Relaxed surfaces of Bi2Si3O9 (P63/m)

Miller indices refer to the conventional cell with roughly a = 6.8 Å, c = 9.5 Å. A slab's termination, or an adsorbate's site, needn't be the most stable one. Unless it was free, the lattice is the bulk crystal's, which may come from another functional.

A (0001) slab (8 Bi, 36 O and 12 Si atoms), relaxed in r2SCAN:
56
Lattice="6.8435 0 0 -3.4218 5.9267 0 0 0 33.9596" pbc="T T F"
Bi 0 3.951 7.461
O 0.802 2.379 8.484
O -1.762 4.043 8.484
O 0.96 5.432 8.484
O 1.49 0.326 9.943
O 5.816 1.127 9.943
Si 0.519 1.638 9.899
O 2.959 4.473 9.943
Si -2.263 4.658 9.899
Si 1.744 5.557 9.899
O 0.918 2.517 11.182
O -1.701 3.873 11.182
O 0.783 5.464 11.182
Bi 3.422 1.976 11.963
Bi 0 3.951 12.491
O 2.569 0.465 13.252
O 5.156 1.993 13.252
O 2.539 3.469 13.252
Si 1.689 0.387 14.6
Si 5.664 1.269 14.6
O 0.457 1.46 14.603
Si 2.913 4.271 14.6
O -2.386 4.801 14.603
O 1.929 5.592 14.603
O 2.576 0.466 15.944
O 5.152 1.998 15.944
O 2.537 3.463 15.944
Bi 0 3.951 16.744
Bi 3.422 1.976 17.216
O 0.885 2.464 18.016
O -1.73 3.929 18.016
O 0.846 5.461 18.016
O 1.493 0.334 19.357
O 5.808 1.126 19.357
Si 0.509 1.656 19.36
O 2.965 4.467 19.357
Si -2.242 4.658 19.36
Si 1.733 5.54 19.36
O 0.882 2.458 20.707
O -1.735 3.934 20.707
O 0.852 5.462 20.707
Bi 3.422 1.976 21.468
Bi 0 3.951 21.996
O 2.639 0.463 22.778
O 5.123 2.054 22.778
O 2.503 3.41 22.778
O 0.463 1.453 24.017
O -2.394 4.799 24.017
O 1.932 5.601 24.017
Si 1.678 0.369 24.061
Si 5.685 1.268 24.061
Si 2.903 4.289 24.061
O 2.461 0.495 25.476
O 5.184 1.884 25.476
O 2.62 3.547 25.476
Bi 3.422 1.976 26.499
